Relaxed surfaces of InNbO4 (P2/c)

Miller indices refer to the conventional cell with roughly a = 4.8 Å, b = 5.8 Å, c = 5.2 Å, beta = 91.2°. A slab's termination, or an adsorbate's site, needn't be the most stable one. Unless it was free, the lattice is the bulk crystal's, which may come from another functional.

A (111) slab (8 In, 8 Nb and 32 O atoms), relaxed in r2SCAN:
48
Lattice="7.1447 0 0 3.3655 6.7742 0 0 0 27.0287" pbc="T T F"
O 9.829 5.844 7.304
O 2.618 2.202 8.191
O 4.963 4.065 8.298
O 6.265 1.678 8.684
Nb 4.36 2.403 8.826
O 4.274 0.149 8.877
Nb 9.576 6.293 8.926
In 5.998 5.719 9.127
In 8.018 2.693 9.239
O 4.283 6.678 9.649
O 9.198 4.535 9.747
O 6.641 4.165 10.424
O 4.072 2.549 10.658
O 1.295 2.134 11.225
O 6.17 0.233 11.329
In 2.59 3.869 11.719
O 6.219 6.603 11.712
Nb 0.844 0.385 11.83
O 4.303 5.072 12.081
In 4.468 1.117 12.217
Nb 6.221 4.503 12.234
O 8.114 4.708 12.789
O 5.906 2.767 12.867
O 3.118 2.498 13.351
O 0.661 0.651 13.677
O 5.017 0.383 14.162
O 6.175 5.216 14.239
In 6.456 2.033 14.812
Nb 8.068 5.421 14.794
O 2.842 4.852 14.947
Nb 2.936 2.765 15.198
O 8.07 3.321 15.317
In 4.555 6.055 15.31
O 4.754 2.917 15.7
O 2.485 1.016 15.803
O 6.852 0.601 16.37
O 7.648 5.759 16.605
O 5.091 5.389 17.282
O 2.862 3.246 17.379
In 2.906 0.457 17.79
In 8.291 4.205 17.902
Nb 4.713 3.631 18.102
Nb 6.564 0.747 18.202
O 6.649 3 18.151
O 4.659 1.471 18.345
O 9.327 5.859 18.731
O 1.162 0.947 18.838
O 4.46 4.08 19.725

A (110) slab (6 In, 6 Nb and 24 O atoms), relaxed in r2SCAN:
36
Lattice="5.1535 0 0 0.0859 7.5636 0 0 0 25.1142" pbc="T T F"
O 1.188 5.357 7.007
O 1.65 1.85 7.073
In 1.512 7.38 7.63
Nb 1.175 3.592 7.731
O 4.617 3.225 8.154
O 3.375 6.772 8.272
O 2.036 3.862 9.365
O 0.419 0.16 9.453
Nb 3.975 6.781 9.998
In 3.871 3.011 10.094
O 2.949 1.126 10.274
O 4.709 5.057 10.269
O 0.516 2.47 11.146
O 2.335 6.412 11.065
Nb 1.312 0.774 11.322
In 1.303 4.594 11.392
O 4.936 7.355 11.855
O 3.067 3.582 12.065
O 2.086 0.862 13.049
O 0.303 4.653 13.259
In 3.936 7.414 13.723
Nb 3.841 3.67 13.792
O 4.638 1.974 13.968
O 2.904 5.596 14.049
O 2.205 3.318 14.84
O 0.53 6.951 14.846
In 1.283 1.433 15.02
Nb 1.264 5.227 15.116
O 3.117 0.582 15.749
O 4.734 4.284 15.661
O 1.865 5.235 16.842
O 0.536 1.22 16.96
Nb 3.979 0.852 17.383
In 3.727 4.627 17.484
O 3.504 2.594 18.041
O 4.051 6.65 18.108

A (12-2) slab (12 In, 12 Nb and 48 O atoms), relaxed in r2SCAN:
72
Lattice="7.7571 0 0 -3.3096 10.404 0 0 0 25.7253" pbc="T T F"
O 2.082 0.032 7.513
O 4.371 1.946 7.456
O 1.495 2.85 7.914
O 6.975 0.45 8.003
O 3.717 7.73 8.13
In -2.753 9.25 8.094
Nb 2.669 1.543 8.401
Nb 5.749 1.571 8.691
O 6.349 3.424 8.725
O 1.971 5.772 8.703
In 0.517 4.379 8.98
O -0.993 5.98 9.442
O 0.876 8.237 9.385
O 4.359 0.624 9.547
In 4.964 4.736 9.624
Nb 2.623 7.266 9.597
O 3.494 3.171 9.852
O -1.861 8.77 9.933
O 1.824 1.207 10.174
Nb -0.47 7.5 10.487
O 3.969 6.229 10.616
O 3.176 9.034 10.643
O 6.606 1.443 10.872
O 0.757 3.658 10.942
In -2.85 10.262 11.146
O 1.167 6.667 11.255
In 1.6 10.184 11.381
Nb 2.611 2.675 11.501
O 5.706 4.113 11.529
O -0.114 9.109 11.966
Nb -0.686 2.973 12.107
O 3.86 1.502 12.309
O -1.446 7.023 12.25
O 2.945 4.264 12.434
O 1.072 1.833 12.623
In 4.708 5.7 12.664
In 1.501 5.705 13.061
O -2.619 9.572 13.103
O 3.264 7.141 13.292
O 2.349 9.903 13.416
O -0.101 4.382 13.475
Nb -0.862 8.432 13.619
O 6.323 2.296 13.759
O 0.503 7.292 14.196
Nb 3.598 8.73 14.225
In 4.609 1.221 14.344
O 5.042 4.738 14.47
In 1.303 1.143 14.58
O -2.305 7.747 14.783
O -0.397 9.962 14.853
O 3.033 2.371 15.082
O 2.24 5.176 15.11
Nb -1.077 3.905 15.238
O 4.385 10.198 15.551
O 0.313 2.635 15.793
O 2.715 8.234 15.873
Nb 3.586 4.139 16.129
In 1.245 6.669 16.102
O 5.16 0.377 16.179
O 5.333 3.168 16.34
O -0.555 5.425 16.284
In -2.065 7.026 16.746
O 4.238 5.633 17.022
O -0.14 7.981 17
Nb 0.46 9.834 17.035
Nb 3.54 9.862 17.324
In 1.205 2.155 17.631
O 2.493 3.675 17.596
O 2.544 0.551 17.722
O 4.715 8.555 17.811
O 7.437 0.969 18.213
O 1.838 9.46 18.27

A (12-2) slab (18 In, 18 Nb and 72 O atoms), relaxed in r2SCAN:
108
Lattice="7.7571 0 0 -3.3096 10.404 0 0 0 31.1203" pbc="T T F"
O 4.034 1.932 7.187
O 1.894 0.014 7.617
O 6.75 0.337 7.577
O 1.225 2.748 7.956
O 3.612 7.577 8.007
In 4.777 9.182 8.012
Nb 5.532 1.533 8.195
Nb 2.475 1.54 8.452
O 6.214 3.25 8.69
O 1.913 5.619 8.661
In 0.401 4.31 9.072
O 0.805 8.099 9.236
O 4.429 0.722 9.423
O -1.07 5.829 9.471
Nb 2.553 7.126 9.513
In 4.887 4.578 9.682
O 3.302 3.155 9.843
O -1.937 8.637 9.783
O 1.799 1.129 10.267
Nb -0.513 7.452 10.41
O 3.099 9.023 10.419
O 3.94 6.174 10.563
O 0.682 3.578 11.008
In -2.891 10.11 11.011
O 1.16 6.613 11.173
O 6.685 1.279 11.258
In 1.6 10.213 11.289
Nb 2.563 2.671 11.614
O 5.688 4.015 11.593
O -0.099 9.055 11.765
Nb -0.696 2.865 12.234
O -1.402 6.985 12.218
O 3.917 1.538 12.263
O 2.933 4.299 12.473
In 4.752 5.682 12.618
O 1.137 1.982 12.874
O -2.658 9.413 12.902
In 1.469 5.799 13.06
O 3.286 7.096 13.217
O 2.333 9.856 13.334
Nb -0.816 8.508 13.542
O -0.106 4.459 13.551
O 6.29 2.398 13.975
Nb 3.664 8.72 14.061
O 0.581 7.438 14.186
O -0.442 10.21 14.319
In 4.663 1.088 14.353
O 5.029 4.877 14.574
O -2.238 7.88 14.78
In 1.412 1.3 14.874
O 3.236 2.586 14.97
O 2.245 5.347 15.161
Nb -0.886 4.041 15.318
O 4.263 10.371 15.317
Nb 3.615 4.23 15.802
O 2.913 8.304 15.804
O 0.483 2.924 15.96
O -0.508 5.685 16.15
In 1.316 6.971 16.247
O 4.966 0.391 16.341
O 5.457 3.394 16.546
In -1.935 7.183 16.768
O -0.139 8.465 16.801
O 2.147 0.833 16.935
O 4.195 5.873 17.145
Nb 3.512 9.955 17.059
O 2.835 3.812 17.569
Nb 0.235 10.167 17.579
O 4.843 8.819 17.786
O 7.2 1.175 17.903
In 1.26 2.472 18.061
O 1.592 6.289 18.246
O 2.077 9.262 18.218
In 5.734 2.589 18.502
O -0.204 3.972 18.648
O 4.13 1.286 18.902
Nb 3.424 5.406 18.886
O -1.188 6.732 18.857
O -0.482 9.62 19.355
O 4.798 4.256 19.527
Nb 0.165 5.6 19.507
In -2.181 8.461 19.831
O 1.568 1.658 19.947
O 3.8 6.992 19.862
O 2.047 4.693 20.112
In 2.31 8.565 20.109
O 6.545 2.096 20.557
Nb 3.242 0.819 20.711
O 4.076 9.652 20.701
O 0.93 7.142 20.854
O -0.573 5.116 21.277
O 1.356 10.037 21.337
In 5.599 3.693 21.438
Nb 0.175 1.144 21.607
O 3.799 2.442 21.65
O -1.7 7.549 21.697
O 1.924 0.171 21.884
In 2.328 3.961 22.048
O 4.272 5.02 22.431
O 0.815 2.651 22.459
Nb 0.253 6.731 22.668
Nb 4.954 6.737 22.925
O 6.873 0.694 23.113
In 2.398 9.493 23.108
O 1.504 5.522 23.164
O 3.735 7.933 23.543
O 0.834 8.257 23.504
O -1.306 6.339 23.933

A (122) slab (12 In, 12 Nb and 48 O atoms), relaxed in r2SCAN:
72
Lattice="7.7571 0 0 3.5379 10.4987 0 0 0 26.6313" pbc="T T F"
O 7.262 0.007 7.405
O 4.339 2.024 7.59
O 1.684 1.603 8.402
In 5.695 3.25 8.41
O 8.036 9.704 8.459
Nb 3.416 0.744 8.651
Nb 0.192 0.46 8.906
O 7.166 4.581 8.958
O 5.459 9.768 8.979
O 4.067 6.746 9.339
O 6.579 1.77 9.553
In 9.055 8.468 9.722
O 4.56 4.032 10.004
O 9.228 6.422 10.067
In 5.513 8.096 10.083
O 10.766 9.468 10.162
O 3.752 1.371 10.383
Nb 3.357 5.42 10.414
Nb 7.81 5.055 10.62
O 1.848 4.046 10.686
O 6.492 6.423 11.031
O 7.501 8.917 11.098
O 0.763 0.845 11.27
In 5.565 2.239 11.359
In 2.281 2.194 11.743
O 7.056 3.677 11.766
O 4.837 8.574 12.026
O 3.742 6.015 12.106
Nb 3.49 9.916 12.202
O 5.862 0.408 12.324
O 9.791 8.509 12.615
O 4.074 3.054 12.65
O 8.448 5.489 12.803
Nb 7.935 9.558 12.802
O 3.091 0.388 13.05
In 5.679 6.854 13.036
O 1.299 2.671 13.582
In 10.006 6.704 13.595
Nb 7.75 3.999 13.829
O 7.237 8.069 13.829
O 0.316 0.005 13.981
O 5.894 5.049 14.016
O 6.286 2.651 14.308
Nb 4.438 3.641 14.429
O 4.187 7.542 14.526
O 3.091 4.983 14.605
In 2.109 0.865 14.889
O 8.629 9.881 14.866
In 6.582 0.82 15.272
O 3.628 2.214 15.361
O 8.184 4.64 15.533
O 9.193 7.134 15.601
O 6.08 9.512 15.945
Nb 7.875 8.502 16.012
O 0.639 1.688 16.248
Nb 4.572 8.138 16.218
O 4.919 4.09 16.47
In 2.415 5.462 16.548
O 6.457 7.135 16.565
O 3.368 9.525 16.627
In 6.631 5.09 16.91
O 5.568 1.289 17.078
O 3.861 6.812 17.292
Nb 4.198 2.599 17.726
O 2.469 3.79 17.652
O 8.519 8.977 17.673
Nb 0.974 2.315 17.98
O 2.706 1.456 18.229
O 7.649 3.854 18.173
In 9.991 10.308 18.222
O 7.808 1.035 19.041
O 4.886 3.052 19.227

A (013) slab (14 In, 14 Nb and 56 O atoms), relaxed in r2SCAN:
84
Lattice="4.8582 0 0 -0.0911 18.1403 0 0 0 26.5901" pbc="T T F"
O 3.825 1.791 7.287
In 2.426 3.167 7.826
O 3.787 9.271 7.793
O 1.065 4.624 7.983
O 3.586 17.171 8.03
O 3.775 6.222 8.509
O 0.564 12.036 8.546
Nb 4.521 0.604 8.567
O 1.344 1.661 8.813
Nb 4.699 10.308 8.936
O 3.64 14.284 8.979
In 2.648 7.764 9.108
In 2.438 15.996 9.322
O 1.45 9.455 9.429
O 3.635 3.58 9.502
Nb 0.006 5.037 9.502
O 0.834 17.362 9.81
O 3.516 11.426 9.943
Nb 4.695 13.224 9.971
O 3.719 0.785 10.214
O 1.097 6.787 10.256
O 1.248 14.484 10.378
O 3.886 8.79 10.58
In 2.239 2.232 10.752
O 1.216 4.112 10.821
O 3.811 5.928 11.247
In 2.346 10.349 11.241
O 3.455 16.22 11.161
O 0.917 11.853 11.473
Nb -0.06 17.492 11.562
Nb 0.017 7.519 11.768
O 3.782 13.323 11.757
O 0.97 1.143 11.991
O 1.319 8.845 12.3
In 2.303 14.701 12.298
O 3.486 2.969 12.351
In 2.355 4.928 12.393
O 1.132 16.566 12.626
O 3.55 10.63 12.948
O 3.742 0.226 12.969
O 0.939 6.317 13.194
Nb -0.039 12.001 13.155
Nb 4.715 2.044 13.435
O 3.737 7.728 13.396
O 1.126 3.415 13.642
O 0.934 13.819 13.621
O 3.453 15.619 13.964
In 2.321 9.117 14.198
O 1.19 11.076 14.239
O 3.357 5.2 14.29
In 2.281 17.484 14.292
O 3.706 12.902 14.599
O 0.894 0.722 14.833
Nb 4.659 6.526 14.822
Nb 4.644 14.693 15.028
O 3.759 2.192 15.117
In 2.33 3.696 15.349
O 0.865 8.117 15.343
O 1.13 15.965 15.429
O 3.46 9.933 15.769
In 2.437 11.813 15.838
O 0.79 5.255 16.01
O 3.337 17.701 16.212
O 3.579 7.258 16.334
O 0.957 13.26 16.376
Nb 4.839 0.821 16.619
O 1.16 2.619 16.647
O 3.751 14.823 16.78
Nb 4.67 9.008 17.088
O 1.041 10.465 17.088
O 3.226 4.59 17.161
In 2.147 16.189 17.268
In 2.028 6.281 17.482
O 0.945 17.901 17.612
Nb 4.836 3.737 17.654
O 3.332 12.384 17.777
O 4.112 2.009 18.044
Nb 0.155 13.441 18.023
O 0.901 7.823 18.081
O 3.611 9.421 18.607
O 0.999 15.015 18.56
O 0.889 4.774 18.797
In 2.25 10.878 18.764
O 0.851 12.254 19.303

A (21-1) slab (10 In, 10 Nb and 40 O atoms), relaxed in r2SCAN:
60
Lattice="7.7571 0 0 0.9666 9.0529 0 0 0 24.8169" pbc="T T F"
O 6.966 7.125 7.298
O 6.279 1.75 7.411
Nb 6.908 9.042 7.996
O 4.096 3.145 8.079
O 1.461 4.081 8.124
In 8.133 5.755 8.247
O 4.927 8.42 8.165
O 6.285 4.71 8.523
In 5.036 6.383 8.5
O 8.536 8.717 8.739
Nb 5.855 2.879 9.059
Nb 2.742 3.431 9.307
O 3.309 5.618 9.399
O 5.38 0.943 9.587
O 2.277 1.62 9.7
In 3.623 0.032 10.235
O 7.374 2.602 10.202
O 8.435 6.364 10.194
O 5.76 7.165 10.372
In 0.495 0.629 10.471
O 4.583 3.342 10.497
O 2.859 8.024 10.793
O 2.013 4.178 11.102
Nb 2.536 6.169 11.174
Nb 7.087 6.711 11.629
O 7.699 8.768 11.64
O 6.672 4.911 11.969
O 3.99 0.708 12.217
In 0.383 3.386 12.239
O 1.262 1.429 12.412
O 3.924 5.769 12.405
In 4.803 3.813 12.578
O 1.196 6.491 12.6
O 6.271 2.288 12.848
Nb 5.856 0.488 13.188
O 6.21 7.484 13.177
Nb 2.65 1.03 13.643
O 3.173 3.021 13.715
O 3.293 8.228 14.024
O 0.603 3.856 14.319
In 4.691 6.57 14.346
O 7.183 0.034 14.445
O 4.508 0.835 14.623
O 5.569 4.596 14.615
In 1.562 7.167 14.582
O 2.909 5.579 15.117
O 7.563 6.256 15.229
O 1.876 1.581 15.418
Nb 2.444 3.768 15.51
Nb 7.088 4.32 15.757
O 5.373 7.535 16.078
In 0.15 0.815 16.317
O 6.657 2.489 16.294
In 4.81 1.444 16.57
O 3.725 3.118 16.693
O 1.09 4.054 16.738
O 1.225 7.832 16.652
Nb 7.001 7.21 16.821
O 6.664 5.449 17.406
O 5.977 0.074 17.519

A (011) slab (6 In, 6 Nb and 24 O atoms), relaxed in r2SCAN:
36
Lattice="4.8582 0 0 -0.0911 7.7565 0 0 0 26.0176" pbc="T T F"
O 0.989 3.518 7.431
In 2.387 2.091 7.819
O 3.766 0.583 7.885
O 0.783 6.238 8.335
Nb 0.162 4.46 8.878
O 3.568 3.221 9.089
Nb 4.671 7.614 9.29
O 1.295 1.224 9.36
O 3.702 5.863 9.746
O 1.246 4.059 10.291
O 3.797 0.644 10.869
In 2.436 2.226 10.934
O 0.924 7.043 11.203
In 2.417 5.546 11.366
O 3.561 3.725 11.95
O 1.015 1.928 12.429
Nb 0.004 0.072 12.653
O 3.487 6.472 12.955
O 1.189 4.707 13.063
Nb 4.763 3.351 13.365
O 3.752 1.495 13.589
O 1.115 7.455 14.068
In 2.259 5.633 14.652
O 3.752 4.136 14.815
In 2.331 1.196 15.084
O 0.97 2.779 15.148
O 3.43 7.12 15.726
O 0.974 5.317 16.271
O 3.472 2.199 16.658
Nb 0.005 3.566 16.728
O 1.199 0.202 16.929
Nb 4.514 6.719 17.139
O 3.893 4.941 17.683
O 1.001 2.84 18.133
In 2.38 1.332 18.198
O 3.687 7.662 18.586

A (102) slab (10 In, 10 Nb and 40 O atoms), relaxed in r2SCAN:
60
Lattice="5.7977 0 0 0 11.0788 0 0 0 26.3609" pbc="T T F"
O 2.654 10.791 7.239
O 5.376 0.301 7.406
O 1.988 5.413 7.434
O 0.611 7.848 7.658
In 0.926 9.819 7.821
Nb 3.927 0.08 8.498
Nb 1.047 6.248 8.603
O 5.014 9.777 9.426
O 0.426 4.419 9.487
O 3.416 1.445 9.705
O 2.252 9.819 9.651
In 1.683 2.834 9.833
O 3.336 4.143 9.76
O 5.022 6.533 9.779
O 0.605 1.024 10.003
O 2.161 6.952 9.999
In 3.836 8.191 10.002
Nb 4.633 4.851 10.754
Nb 1.001 10.587 11.014
O 5.161 3.181 11.8
O 0.543 8.77 11.826
In 3.889 1.538 11.911
O 2.133 2.856 11.925
O 3.531 8.496 12.047
O 3.601 5.712 12.142
In 1.79 7.06 12.145
O 2.218 0.126 12.245
O 0.559 5.357 12.219
O 5.161 10.941 12.166
Nb 0.967 3.723 13.133
Nb 4.831 9.18 13.228
O 3.58 1.698 14.116
O 5.238 7.545 14.142
O 0.637 1.962 14.195
In 4.007 5.843 14.216
O 2.197 7.191 14.218
O 2.267 4.406 14.314
In 1.909 0.285 14.45
O 3.665 10.047 14.436
O 5.255 4.132 14.535
O 0.637 9.721 14.561
Nb 4.797 2.315 15.347
Nb 1.164 8.052 15.606
O 5.193 0.799 16.358
In 1.962 4.712 16.359
O 3.637 5.95 16.362
In 4.115 10.068 16.528
O 0.776 6.369 16.581
O 2.462 8.76 16.601
O 2.382 0.379 16.656
O 3.545 3.083 16.709
O 0.784 3.126 16.934
O 5.371 8.484 16.874
Nb 4.751 6.654 17.758
Nb 1.87 1.744 17.863
In 4.872 3.083 18.54
O 5.187 5.054 18.703
O 3.81 7.49 18.926
O 0.421 1.522 18.955
O 3.144 2.111 19.122
